Relaxed structures: Mg3Au on amorphous HfO2

The learned potential PET-MAD made the oxide and the electrode by melting and quenching. DFT then relaxed the atoms toward forces of 0.1 eV/Å.

A periodic stack of oxide and electrode (Au14Hf42Mg42O84), relaxed in r2SCAN:
182
Lattice="10.5 0 0 0 10.5 0 0 0 26.8658" pbc="T T T"
O 0.185 10.254 0.041
O 8.834 3.2 0.179
Hf 5.333 0.396 0.301
Hf 4.024 6.063 0.426
O 1.333 2.505 0.704
O 6.936 9.429 0.883
Hf 7.024 7.304 0.994
O 0.305 7.899 1.268
O 0.513 4.957 1.454
O 5.744 5.862 1.543
O 9.071 0.83 1.693
O 4.499 9.779 1.736
O 5.98 1.35 2.025
O 3.491 4.769 1.966
O 3.45 7.302 1.981
Hf 10.356 9.665 2.278
Hf 1.902 3.642 2.364
O 8.522 6.783 2.353
O 1.77 10.33 2.531
Hf 10.46 6.379 2.868
O 6.206 7.84 2.921
Hf 6.557 9.919 2.919
Hf 3.28 9.037 3.118
O 8.494 9.203 3.232
O 0.493 2.45 3.253
Hf 9.022 2.04 3.382
O 3.112 2.221 3.371
Hf 4.827 6.073 3.417
O 8.391 3.838 3.563
Hf 5.092 2.087 3.679
O 0.628 8.113 3.723
O 5.409 4.017 3.896
O 1.265 4.959 3.876
O 7.358 0.994 4.147
O 10.223 0.252 4.156
O 4.771 10.475 4.159
Hf 7.832 7.446 4.326
Hf 1.619 1.145 4.384
O 4.01 7.687 4.492
O 9.366 6.082 4.64
O 6.398 6.075 4.916
O 6.813 9.192 5.123
O 2.203 9.812 5.096
O 3.735 5.284 5.245
O 9.254 2.271 5.506
Hf 8.81 4.292 5.464
Hf 8.638 10.358 5.549
O 9.187 8.412 5.721
O 5.185 2.137 5.751
O 1.686 2.566 5.831
Hf 1.765 4.677 5.813
Hf 0.725 8.594 5.827
O 1.69 6.811 5.891
Hf 5.425 4.282 5.977
Hf 5.558 10.49 6.135
Hf 3.665 7.185 6.444
O 7.29 4.153 6.738
O 10.445 4.481 6.722
O 10.402 10.444 6.837
O 4.533 8.995 6.936
O 7.346 0.353 7.021
Mg 0.071 2.089 7.034
Mg 7.449 3.493 8.623
Mg 0.068 4.929 8.706
Au 1.586 7.576 8.686
Mg 3.647 9.367 8.687
Mg 3.338 5.15 8.827
Mg 7.819 0.532 8.901
Mg 6.09 6.304 8.872
Mg 0.301 10.097 8.872
Mg 4.802 1.778 9.463
Au 9.785 2.402 9.626
Mg 9.621 7.443 10.045
Mg 1.897 2.281 10.111
Au 8.188 5.09 10.59
Au 4.399 7.555 10.614
Mg 5.907 9.834 10.836
Au 8.62 9.713 11.146
Mg 5.406 4.198 11.256
Mg 7.634 2.186 11.624
Mg 2.079 6.742 11.638
Mg 2.985 10.155 11.621
Mg 7.006 7.229 11.669
Mg 0.036 4.215 11.811
Mg 10.433 0.952 12.116
Au 4.953 1.476 12.232
Mg 2.637 2.751 13.102
Mg 9.722 8.075 13.098
Mg 4.615 8.035 13.387
Au 5.564 5.556 13.465
Mg 8.284 5.046 13.592
Mg 7.093 10.252 13.605
Au 0.82 5.954 13.89
Au 7.324 7.609 14.343
Mg 5.543 3.086 14.379
Mg 4.024 0.225 14.589
Mg 3.34 5.356 14.851
Mg 8.563 2.137 15.039
Mg 0.644 3.897 15.69
Mg 1.939 7.829 15.776
Mg 9.391 6.748 15.894
Au 6.232 1.125 16.004
Mg 6.336 5.674 16.064
Mg 6.073 8.99 16.274
Mg 1.119 0.577 16.516
Au 8.541 4.223 16.743
Mg 3.776 1.928 17.039
Au 4.328 7.062 17.02
Au 3.317 9.746 17.187
Mg 3.472 4.731 17.82
Mg 6.375 3.096 17.887
Au 1.428 2.864 18.19
Mg 9.345 2.006 18.347
Mg 10.397 5.173 18.403
Mg 6.183 6.038 19.287
Mg 4.606 8.604 19.288
Mg 2.376 0.567 19.387
O 5.986 2.113 19.736
O 8.599 0.657 19.925
Hf 4.4 3.206 20.255
O 0.155 5.443 20.397
O 6.088 9.367 20.39
O 7.605 6.777 20.687
O 4.976 7.07 20.684
Hf 6.777 0.674 20.832
Hf 1.285 3.738 20.798
O 3.068 4.77 20.802
Hf 10.197 0.367 21.074
O 2.899 2.129 21.147
O 1.728 10.242 21.346
O 10.402 2.351 21.412
O 5.549 4.405 21.582
Hf 9.322 6.296 21.61
O 10.008 8.764 21.696
Hf 6.491 8.028 21.884
Hf 4.118 5.904 22.131
O 7.464 1.929 22.293
O 8.772 4.495 22.298
O 5.153 0.78 22.393
Hf 1.411 8.494 22.544
Hf 3.223 0.712 22.611
O 2.378 6.76 22.633
O 7.309 9.822 22.694
Hf 6.964 3.79 22.85
O 1.132 3.915 22.91
O 9.859 0.589 23.041
O 8.094 7.384 23.214
O 0.002 6.619 23.268
O 5.13 7.432 23.323
O 3.162 9.3 23.289
Hf 9.944 2.713 23.434
O 3.617 4.764 23.773
Hf 9.083 9.224 23.777
Hf 6.66 0.933 24.105
O 5.602 2.777 24.194
Hf 1.575 5.471 24.181
O 0.657 9.06 24.241
O 2.669 1.602 24.307
O 7.146 5.053 24.398
O 8.105 2.654 24.483
O 9.977 4.415 24.71
Hf 8.905 6.237 24.86
Hf 4.177 8.433 24.966
O 8.24 0.007 25.064
Hf 3.861 3.26 25.149
O 5.33 10.152 25.153
O 0.101 1.943 25.377
O 9.232 8.115 25.539
O 2.776 6.991 25.625
O 2.132 4.197 25.76
O 0.374 6.214 25.87
Hf 7.073 3.863 26.044
O 2.616 9.539 26.088
Hf 1.839 0.954 26.218
Hf 0.84 8.223 26.222
O 6.797 1.669 26.345
O 5.057 4.34 26.367
O 5.296 7.486 26.427
Hf 8.958 1.185 26.57
O 3.776 1.653 26.632
Hf 0.213 3.995 26.602
O 7.905 5.79 26.62

A periodic stack of oxide and electrode (Au14Hf42Mg42O84), relaxed in r2SCAN:
182
Lattice="10.5 0 0 0 10.5 0 0 0 25.796" pbc="T T T"
O 1.075 0.96 0.107
Hf 5.596 2.993 0.219
O 9.473 7.939 0.241
Hf 7.926 0.032 0.336
O 4.767 1.172 0.583
O 7.437 1.933 0.686
O 1.196 5.62 0.702
Hf 2.618 7.308 0.851
O 3.955 8.962 0.918
O 3.973 3.386 1.489
O 4.422 6.586 1.552
O 9.575 10.321 1.623
O 7.147 6.809 1.664
Hf 5.704 8.319 1.659
O 2.597 0.656 1.947
O 9.853 2.954 1.944
O 6.329 3.968 1.9
O 1.387 8.34 1.951
Hf 0.608 1.262 2.082
O 6.963 9.939 2.074
Hf 9.985 8.31 2.248
Hf 0.517 4.659 2.475
O 9.626 6.199 2.471
Hf 7.772 2.683 2.663
Hf 4.394 4.921 2.681
Hf 4.091 1.708 2.818
O 2.393 5.638 2.99
O 1.61 2.848 3.21
O 6.083 1.51 3.325
Hf 7.743 6.197 3.554
O 8.306 4.252 3.824
O 8.453 8.293 3.752
O 5.724 8.495 3.78
O 0.535 0.343 3.891
O 5.77 5.612 4.041
O 8.496 1.286 4.057
O 4.029 3.414 4.124
Hf 7.067 10.223 4.07
O 0.461 8.088 4.224
O 3.691 0.405 4.362
O 0.44 4.897 4.521
O 3.037 8.03 4.678
Hf 1.707 6.463 4.905
Hf 1.952 9.844 4.969
Hf 1.978 3.228 5.203
O 8.533 6.317 5.467
Hf 9.832 0.913 5.638
Hf 4.758 8.394 5.601
O 10.375 2.842 5.707
Hf 9.572 8.134 5.654
Hf 4.992 4.659 5.82
O 2.858 5.103 5.766
O 8.35 9.829 5.762
O 5.797 10.26 5.756
Hf 8.927 4.314 5.916
O 2.029 1.332 5.952
O 6.9 3.939 6.08
O 0.351 9.738 6.246
Hf 4.162 0.967 6.477
O 5.105 6.659 6.458
O 0.542 6.923 6.519
O 3.932 2.973 6.57
O 3.325 9.554 6.705
Mg 7.195 10.406 7.297
Mg 6.958 2.843 7.718
Mg 0.298 6.059 8.252
Mg 3.943 3.416 8.542
Mg 5.262 6.32 8.467
Au 8.973 4.196 8.873
Mg 3.127 9.611 8.866
Au 5.418 1.029 8.987
Mg 9.239 1.411 8.998
Mg 6.323 9.037 9.68
Mg 1.048 3.333 9.883
Au 1.013 0.564 10.204
Mg 8.118 6.384 10.185
Mg 6.405 3.3 10.492
Mg 3.567 1.504 10.893
Mg 1.065 6.833 11.075
Mg 9.472 9.289 11.089
Mg 4.377 7.438 11.31
Mg 3.51 4.585 11.376
Mg 9.104 3.608 11.664
Au 6.968 7.928 12.047
Mg 2.238 9.437 12.017
Mg 6.348 0.361 12.131
Au 1.007 4.516 12.361
Mg 0.927 1.69 12.62
Au 5.158 2.839 12.759
Mg 5.967 5.5 13.244
Mg 8.974 6.186 13.323
Au 0.172 8.256 13.318
Mg 2.384 6.552 13.716
Mg 3.769 0.798 13.984
Mg 2.9 3.59 14.147
Au 7.933 3.76 14.053
Mg 8.206 9.008 14.118
Mg 5.062 8.363 14.22
Mg 0.018 3.812 14.793
Au 6.236 0.188 14.865
Mg 2.014 9.181 15.002
Mg 8.678 1.442 15.121
Au 1.341 1.319 15.23
Mg 5.749 2.76 15.382
Au 7.062 6.977 15.705
Au 10.005 9.78 15.98
Au 1.87 5.209 16.13
Mg 4.533 5.737 16.142
Mg 10.229 7.1 16.23
Mg 8.064 4.506 16.631
Mg 4.33 10.083 16.89
Mg 2.833 2.667 16.951
Mg 7.51 9.546 16.979
Au 2.348 7.694 17.256
Mg 1.417 10.171 17.785
Mg 5.783 3.527 18.194
Mg 6.76 6.672 18.311
Mg 2.261 4.976 18.767
O 7.57 10.184 18.893
O 2.402 2.841 19.097
O 9.627 2.761 19.052
Hf 7.964 1.58 19.512
O 5.698 1.903 19.45
Hf 3.683 1.163 19.568
O 5.327 7.621 19.611
Mg 3.282 8.22 19.655
O 1.511 0.401 19.815
Hf 8.926 4.651 19.755
O 5.523 4.483 19.927
O 0.543 4.765 19.979
O 7.757 6.412 20.002
Hf 6.056 9.544 20.12
Hf 0.732 2.318 20.177
O 3.02 6.096 20.322
O 4.18 9.951 20.508
O 10.165 7.687 20.714
O 9.632 0.903 20.89
O 7.856 3.302 20.891
Hf 5.048 6.094 20.938
Hf 0.361 9.606 21.146
O 6.896 0.74 21.216
Hf 5.746 2.939 21.317
Hf 1.13 6.243 21.304
O 2.069 8.252 21.386
O 3.925 2.078 21.486
Hf 8.394 7.279 21.731
O 6.654 8.497 21.805
O 9.343 5.407 21.936
O 1.249 2.346 22.092
O 4.463 4.429 22.252
O 9.165 9.326 22.335
O 6.673 5.631 22.461
O 1.872 4.992 22.689
O 4.436 7.185 22.68
Hf 8.172 0.899 22.768
Hf 2.946 3.122 23.018
O 1.018 10.014 23.032
O 6.754 2.637 23.108
Hf 8.13 4.201 23.236
O 0.661 7.166 23.341
O 9.323 2.49 23.391
Hf 2.724 8.199 23.389
O 8.269 7.619 23.83
Hf 6.012 8.742 23.803
Hf 0.627 1.513 24.031
Hf 4.972 5.5 23.967
O 6.934 0.048 24.065
O 2.783 1.376 24.09
O 4.154 9.463 24.069
Hf 10.131 8.748 24.235
O 1.228 3.403 24.54
Hf 0.876 5.319 24.537
O 9.433 0.175 24.588
O 4.239 3.741 24.66
O 9.306 5.227 24.718
O 2.989 6.484 24.699
O 6.779 4.65 24.936
O 5.889 6.995 24.899
O 1.761 8.774 25.163
Hf 7.84 6.565 25.533
Hf 3.072 0.158 25.753
O 6.842 8.846 25.768

A periodic stack of oxide and electrode (Au14Hf42Mg42O84), relaxed in r2SCAN:
182
Lattice="10.5 0 0 0 10.5 0 0 0 26.1955" pbc="T T T"
O 0.886 0.526 0.141
Hf 4.606 3.066 0.072
Hf 8.695 6.536 0.076
Hf 3.021 6.711 0.069
Hf 2.823 10.23 0.11
O 6.246 1.259 0.409
Hf 0.943 3.804 0.422
Hf 6.393 9.686 0.533
O 7.313 7.942 0.804
O 9.815 4.904 1.047
O 9.975 7.638 1.029
O 2.813 3.491 1.285
O 7.337 5.555 1.306
O 8.142 2.582 1.444
Hf 9.756 1.004 1.454
O 3.678 0.792 1.633
O 4.482 6.43 1.623
O 2.471 9.087 1.749
O 1.914 6.366 1.836
O 5.218 2.988 1.976
O 0.571 2.373 2.237
O 5.384 9.047 2.248
O 7.693 10.448 2.227
Hf 0.784 8.108 2.333
Hf 6.314 7.108 2.445
Hf 8.458 4.375 2.496
Hf 6.584 1.628 2.723
O 10.383 10.014 2.66
Hf 3.353 2.393 2.972
Hf 3.315 6.02 3.335
Hf 3.732 9.753 3.269
O 9.081 1.494 3.643
O 7.253 5.67 3.702
O 2.354 0.649 3.818
O 7.657 8.1 3.829
O 4.892 1.164 3.864
O 7.153 3.193 3.866
O 2.486 8.04 3.931
O 9.699 4.951 3.995
Hf 8.688 9.815 4.034
O 4.123 4.147 4.103
O 10.2 7.777 4.098
O 4.972 6.781 4.184
Hf 0.556 1.417 4.27
O 1.936 3.031 4.621
O 1.874 5.706 4.771
O 7.186 0.564 4.968
Hf 8.589 6.607 5.049
O 4.635 9.346 5.133
Hf 6.089 4.828 5.22
O 10.285 10.338 5.304
Hf 0.502 4.403 5.539
Hf 1.243 7.554 5.533
Hf 8.122 2.422 5.561
O 10.117 2.575 5.775
Hf 5.317 0.566 6.022
O 7.965 4.411 6.01
O 5.733 2.958 6.129
Hf 3.487 3.563 6.145
O 6.77 6.731 6.141
Hf 4.782 7.59 6.233
O 10.32 6.175 6.324
O 4.536 5.346 6.443
O 3.623 1.571 6.551
O 2.849 7.567 6.665
O 1.813 4.109 7.11
Mg 10.091 9.905 7.218
Mg 7.342 7.75 7.844
Mg 10.16 7.102 8.13
Mg 6.253 3.009 8.157
Mg 2.216 8.64 8.259
Au 5.125 9.309 8.428
Mg 3.428 1.048 8.503
Mg 7.422 0.314 8.735
Mg 1.653 4.236 9.077
Mg 10.113 1.271 9.803
Au 4.25 3.273 9.969
Mg 5.971 5.344 10.289
Mg 3.771 7.621 10.288
Mg 9.119 5.55 10.355
Au 1.134 6.819 10.37
Mg 6.551 8.313 10.77
Mg 9.777 8.645 11.095
Mg 5.328 0.806 11.18
Mg 7.925 2.905 11.254
Au 0.249 3.414 11.402
Au 7.96 0.116 11.496
Mg 2.453 1.839 11.455
Mg 2.723 5.032 11.683
Au 4.782 6.735 12.524
Au 7.524 5.508 12.57
Mg 5.233 3.797 12.706
Mg 2.072 7.791 12.877
Mg 9.87 1.145 13.007
Mg 10.27 5.634 13.099
Mg 7.651 8.241 13.486
Au 4.136 1.429 13.685
Mg 1.532 3.15 13.924
Mg 6.795 0.892 13.98
Mg 4.56 9.061 13.97
Mg 1.778 0.146 14.511
Mg 8.277 3.738 14.507
Mg 2.889 5.699 14.936
Mg 5.928 6.263 14.964
Mg 5.024 3.306 15.656
Au 0.243 4.806 15.714
Au 2.335 8.332 15.703
Mg 8.951 10.001 15.848
Au 6.517 8.794 16.026
Mg 10.313 2.071 16.102
Mg 4.685 0.48 16.326
Au 2.537 2.1 16.309
Au 7.5 1.926 16.501
Au 4.429 5.574 17.241
Mg 8.902 4.303 17.572
Mg 1.509 6.426 17.582
Mg 1.647 10.372 17.574
Mg 4.196 8.186 17.669
Mg 6.909 6.651 17.871
Mg 6.84 10.36 18.287
Mg 6.223 3.284 18.438
Mg 2.987 3.576 18.44
O 4.602 3.91 19.639
O 1.167 6.854 19.555
O 1.161 10.274 19.565
O 3.953 7.999 19.701
O 6.684 6.589 19.897
O 1.592 3.333 20.011
O 6.229 9.727 20.108
Hf 4.598 6.153 20.286
O 9.195 8.478 20.261
O 6.962 2.875 20.405
Hf 0.654 8.495 20.495
Hf 1.067 1.5 20.667
Hf 7.739 4.896 20.693
Hf 1.215 5.165 20.742
O 9.674 1.593 20.934
O 9.685 5.315 20.913
Hf 4.324 9.516 21.006
O 3.837 1.149 21.085
Hf 7.397 8.342 21.056
Hf 5.021 2.923 21.326
O 3.049 5.587 21.529
O 2.299 9.112 21.741
O 5.792 4.868 21.848
O 5.381 7.872 21.902
Hf 7.952 1.764 21.985
O 7.846 6.505 22.24
O 7.907 9.873 22.331
O 0.414 7.481 22.355
O 8.155 3.798 22.496
O 1.526 1.569 22.581
O 6.033 1.765 22.669
O 0.851 4.854 22.795
O 3.763 3.279 22.939
Hf 9.627 6.006 23.045
O 4.479 9.916 23.023
Hf 3.555 1.204 23.29
Hf 1.614 8.603 23.643
Hf 6.754 4.926 23.731
O 0.023 9.907 23.701
O 8.82 1.453 23.843
Hf 2.664 4.811 23.759
O 3.253 7.014 23.999
Hf 5.11 8.161 23.981
Hf 8.601 9.562 24.184
O 2.288 10.47 24.293
Hf 0.493 1.339 24.445
O 6.145 6.567 24.537
O 9.182 7.631 24.465
O 8.625 5.157 24.647
O 6.651 9.304 24.711
O 1.665 3.033 24.814
O 6.383 3.474 25.119
O 3.962 1.488 25.263
O 3.997 4.83 25.381
O 1.533 5.481 25.512
Hf 7.839 2.14 25.609
O 1.85 8.313 25.653
O 9.902 2.49 25.904
O 4.439 8.879 25.871
O 8.533 0.133 26.003

A periodic stack of oxide and electrode (Au14Hf42Mg42O84), relaxed in r2SCAN:
182
Lattice="10.5 0 0 0 10.5 0 0 0 25.7659" pbc="T T T"
O 9.348 0.612 0.025
Hf 5.502 4.727 0.139
O 8.754 8.716 0.079
O 4.479 0.591 0.209
Hf 2.96 2.043 0.385
Hf 3.268 7.432 0.452
O 1.068 1.4 0.701
Hf 7.197 7.479 0.672
O 6.961 0.187 1.049
O 8.859 3.165 1.125
O 9.152 6.368 1.06
O 5.251 8.139 1.168
O 1.557 6.512 1.339
O 4.067 5.774 1.397
O 2.953 9.056 1.599
O 6.793 5.686 1.739
O 0.421 9.577 1.659
Hf 7.098 2.226 1.778
O 2.683 3.313 1.927
Hf 4.91 10.051 1.902
O 5.413 3.491 1.957
Hf 8.937 9.889 1.952
Hf 8.909 4.871 2.355
O 3.237 0.896 2.518
O 7.666 8.39 2.502
Hf 2.299 5.16 2.737
O 0.243 4.079 2.806
O 8.501 1.082 2.93
O 5.744 1.207 3.148
Hf 1.783 10.077 3.103
Hf 5.31 5.41 3.219
O 7.601 3.628 3.32
Hf 4.094 2.712 3.462
O 4.696 9.41 3.845
O 9.601 9.38 3.892
O 0.805 1.122 4.016
O 8.794 5.983 4.1
O 3.514 6.333 4.064
O 0.987 5.831 4.442
Hf 8.034 7.949 4.431
Hf 0.638 3.03 4.46
O 2.579 3.735 4.538
O 6.118 7.039 4.54
O 5.452 4.021 4.683
O 2.054 8.977 4.811
Hf 8.897 0.618 4.923
Hf 5.564 0.303 5.143
O 9.293 2.673 5.13
O 7.368 9.71 5.129
Hf 4.409 7.883 5.197
O 4.123 1.648 5.33
Hf 7.358 3.523 5.32
O 7.085 1.608 5.717
Hf 2.464 5.456 5.86
Hf 9.956 5.802 5.853
O 9.395 7.756 6.013
Hf 0.694 8.816 6.286
O 10.085 0.017 6.44
O 0.7 4.16 6.366
O 8.239 4.841 6.545
O 4.937 9.382 6.467
O 3.92 6.593 6.687
O 1.117 6.77 6.833
Mg 3.769 2.684 6.944
Mg 10.499 0.814 8.199
Mg 4.337 5.502 8.329
Mg 1.023 3.819 8.362
Mg 4.633 9.486 8.407
Mg 7.926 4.728 8.512
Au 1.923 9.529 8.721
Mg 1.173 6.985 8.864
Mg 2.706 1.468 9.532
Mg 5.634 2.787 9.541
Mg 8.487 7.539 9.75
Au 10.044 5.29 10.143
Mg 7.543 0.095 10.294
Mg 9.209 2.757 10.576
Au 2.745 5.454 10.633
Mg 3.341 8.055 10.692
Au 6.006 8.506 10.662
Mg 5.556 5.754 11.036
Mg 0.535 9.983 10.995
Mg 4.459 0.235 11.645
Mg 3.833 3.249 11.928
Mg 0.599 7.144 12.031
Au 9.042 0.741 12.306
Mg 0.906 4.161 12.294
Mg 8.664 5.342 12.53
Mg 7.998 8.387 12.524
Mg 6.774 3.025 12.862
Au 2.368 9.062 12.968
Mg 3.358 6.104 13.242
Mg 1.682 1.264 13.456
Au 6.242 6.119 13.547
Mg 4.97 8.546 13.575
Mg 7.072 0.267 14.032
Mg 10.287 9.588 14.061
Mg 9.578 2.449 14.324
Au 2.632 3.659 14.29
Au 9.593 7.021 14.482
Mg 4.611 1.602 14.715
Mg 5.049 4.485 15.283
Mg 0.739 5.181 15.453
Mg 7.268 7.889 15.472
Mg 2.808 9.857 15.575
Au 7.086 2.538 15.651
Mg 8.044 5.048 15.663
Au 5.474 9.76 16.084
Au 0.485 0.579 16.274
Mg 2.227 2.573 16.636
Mg 8.174 0.271 16.713
Mg 0.112 8.362 16.741
Au 3.077 5.352 16.969
Mg 9.645 2.77 17.194
Au 5.953 6.209 17.299
Mg 3.862 7.857 17.598
Mg 5.35 0.41 18.412
Mg 5.689 3.871 18.404
Mg 7.031 8.33 18.397
O 10.467 8.675 18.737
Hf 10.269 0.162 19.038
O 10.037 2.449 19.112
O 5.947 2.044 19.333
O 7.344 4.219 19.642
O 3.516 7.885 19.634
O 3.826 0.514 19.771
O 4.182 4.016 19.826
O 6.063 9.426 19.843
Hf 7.945 2.349 19.854
O 1.395 5.396 19.852
Hf 10.426 6.958 19.924
O 8.184 7.634 19.967
Hf 3.617 5.912 20.184
O 8.653 0.144 20.414
Hf 0.818 3.543 20.53
Hf 4.42 2.274 20.828
Hf 4.175 9.374 20.784
Hf 7.33 5.838 20.855
O 0.546 0.649 21.015
O 9.422 5.58 21.017
O 2.399 2.452 21.282
O 5.365 6.3 21.305
O 9.514 3.009 21.385
O 0.623 7.835 21.39
Hf 7.435 9.057 21.354
O 7.26 1.835 21.725
O 2.878 6.049 22.093
Hf 9.358 1.099 22.21
O 2.566 9.226 22.177
O 4.104 0.706 22.336
O 5.497 9.01 22.341
O 0.972 4.229 22.445
O 7.465 7.326 22.404
Hf 2.011 0.673 22.454
O 4.833 3.263 22.563
O 7.504 4.61 22.603
Hf 9.585 4.726 22.958
Hf 1.741 7.436 23.015
O 8.382 9.96 22.952
Hf 6.64 2.873 23.391
Hf 5.684 7.086 23.431
O 10.332 6.608 23.521
O 0.285 0.59 23.612
Hf 2.925 4.358 23.66
O 8.907 2.5 23.814
O 6.237 0.897 24.02
O 4.653 5.483 24.115
Hf 4.59 10.142 24.079
O 3.902 8.097 24.32
O 2.581 0.236 24.486
O 1.71 2.917 24.602
O 2.14 5.932 24.649
O 6.352 8.776 24.729
Hf 7.69 10.253 24.841
O 10.106 4.59 24.998
O 6.767 6.193 24.973
O 1.264 8.266 24.981
O 4.008 3.462 25.22
Hf 10.172 2.601 25.441
O 6.691 3.169 25.444
Hf 0.758 10.171 25.447
Hf 0.193 6.47 25.544

A periodic stack of oxide and electrode (Au14Hf42Mg42O84), relaxed in r2SCAN:
182
Lattice="10.5 0 0 0 10.5 0 0 0 26.2923" pbc="T T T"
Hf 1.203 1.237 0.079
Hf 6.132 3.995 0.132
Hf 0.281 8.101 0.252
O 1.683 9.765 0.294
O 7.912 5.343 0.583
Hf 7.82 1.277 0.779
O 9.828 1.615 0.859
O 5.96 2.16 1.087
O 10.365 4.285 1.429
O 9.799 9.412 1.441
O 2.472 5.036 1.721
O 1.637 7.468 1.667
O 4.134 9.257 1.799
O 7.118 10.128 1.792
O 7.109 7.383 1.902
O 1.545 1.88 2.029
O 6.028 4.595 2.186
O 9.639 6.813 2.218
O 8.037 2.728 2.416
Hf 10.069 2.724 2.672
Hf 7.853 5.495 2.678
Hf 0.874 5.675 2.696
Hf 8.615 8.559 2.697
O 4.391 1.121 2.979
Hf 2.625 8.579 3.007
Hf 5.914 2.746 3.145
Hf 5.639 9.994 3.168
Hf 2.656 1.899 3.685
O 9.448 4.633 3.727
O 1.79 10.213 3.713
O 1.305 3.612 3.932
O 7.173 9.095 4.149
O 6.622 1.122 4.197
O 9.63 1.352 4.168
O 1.649 7.082 4.162
O 4.298 8.588 4.295
O 4.29 3.125 4.447
O 7.835 6.553 4.464
O 9.85 8.708 4.504
O 7.044 3.769 4.836
Hf 0.277 0.008 5.107
O 1.653 1.551 5.471
Hf 7.911 1.895 5.588
Hf 8.75 5.15 5.671
Hf 8.032 8.583 5.845
O 0.325 5.373 5.877
Hf 1.081 3.47 6.039
Hf 0.74 7.364 5.97
Hf 4.515 7.558 6.038
O 9.423 3.189 6.17
O 5.1 5.681 6.243
Hf 4.974 3.747 6.282
O 8.81 10.499 6.305
O 2.907 4.002 6.596
O 9.168 7.091 6.642
O 2.605 7.135 6.739
O 6.269 8.295 6.692
O 0.85 9.332 6.71
O 6.441 2.274 6.886
Mg 2.818 5.474 8.012
Mg 2.471 9.01 8.053
Mg 9.737 10.17 8.212
Mg 5.689 8.906 8.551
Mg 8.605 6.927 8.694
Mg 6.708 1.975 8.833
Mg 9.726 4.082 8.968
Mg 1.445 1.931 9.271
Au 9.324 1.646 10.015
Mg 4.424 3.652 9.976
Mg 0.812 6.942 10.049
Mg 3.995 0.433 10.233
Au 1.711 4.396 10.233
Mg 7.659 10.073 10.603
Mg 3.527 8.036 10.94
Mg 0.773 9.999 10.999
Mg 6.248 6.205 11.305
Mg 7.72 3.509 11.421
Mg 2.591 2.513 12.192
Mg 9.001 7.848 12.202
Mg 5.765 1.344 12.407
Mg 0.032 4.764 12.385
Mg 2.975 5.45 12.418
Au 5.276 3.987 12.547
Au 1.339 7.771 12.559
Mg 9.771 1.667 12.666
Mg 5.823 8.834 12.8
Mg 3.111 9.978 13.312
Au 8.014 10.241 13.298
Au 8.063 5.574 13.473
Mg 0.153 9.559 14.258
Mg 5.505 6.131 14.399
Mg 7.007 3.148 14.505
Mg 10.275 6.627 14.622
Mg 4 3.465 14.829
Au 1.571 4.544 14.75
Mg 1.354 1.921 14.933
Mg 2.562 7.143 14.875
Mg 7.794 8.11 15.139
Mg 6.239 0.272 15.293
Au 4.698 8.64 15.299
Mg 9.556 4.032 15.384
Mg 9.109 0.959 15.633
Mg 3.591 0.45 16.348
Au 5.44 2.387 16.745
Au 0.03 8.189 16.795
Au 3.86 5.729 16.87
Au 1.038 0.246 16.975
Au 8.017 2.898 17.23
Mg 6.47 5.078 17.293
Mg 1.129 5.658 17.449
Mg 2.728 8.365 17.598
Mg 2.955 3.139 17.711
Au 0.31 3.043 17.803
Mg 9.236 0.992 18.692
O 3.12 1.96 19.373
Mg 4.533 5.668 19.449
O 8.821 7.673 19.362
O 6.645 5.378 19.463
O 2.248 8.794 19.542
Hf 1.775 0.509 19.71
O 0.845 6.145 19.7
Hf 0.216 8.022 19.718
Hf 7.49 3.542 19.983
O 10.292 10.345 20.023
O 5.057 7.446 20.126
O 4.591 10.312 20.062
O 7.935 1.384 20.239
Hf 0.599 4.234 20.264
Hf 7.152 7.369 20.296
O 5.574 2.731 20.358
O 9.244 4.205 20.535
O 3.319 4.719 20.798
O 7.223 9.392 20.819
Hf 6.024 0.797 20.931
Hf 3.847 8.762 20.986
Hf 3.614 2.735 21.133
O 1.419 2.377 21.213
O 2.299 10.227 21.63
Hf 8.923 10.355 21.57
O 10.379 8.522 21.892
O 7.876 6.614 21.972
O 7.381 3.683 22.307
O 4.554 1.505 22.41
O 0.93 4.715 22.374
O 2.724 7.535 22.385
O 9.601 1.459 22.598
Hf 2.74 5.477 22.624
O 7.046 0.764 22.686
O 4.957 5.888 22.729
O 5.054 8.966 22.736
Hf 0.783 2.583 23.206
O 2.967 3.353 23.23
Hf 6.831 5.341 23.249
Hf 1.589 9.322 23.272
O 8.53 9.424 23.352
Hf 9.136 7.586 23.578
Hf 7.97 2.299 23.804
O 6.872 7.652 24.032
Hf 6.588 9.753 24.026
O 9.673 3.384 24.095
Hf 4.566 7.419 24.099
O 1.239 0.758 24.157
Hf 4.284 2.217 24.428
O 6.041 3.171 24.37
O 8.544 5.703 24.385
O 0.41 8.21 24.451
O 3.061 6.027 24.615
O 3.1 8.87 24.58
O 5.106 0.4 24.872
O 7.728 0.627 25.174
O 5.848 5.762 25.268
O 1.214 3.234 25.479
O 8.825 7.945 25.722
O 5.419 8.493 25.747
Hf 9.603 4.538 25.79
O 7.962 3.094 25.859
O 4.121 3.761 25.933
O 0.547 5.979 25.916
O 3.194 1.327 26.039
Hf 2.374 4.787 26.093
Hf 7.085 7.147 26.154
Hf 3.813 9.892 26.152
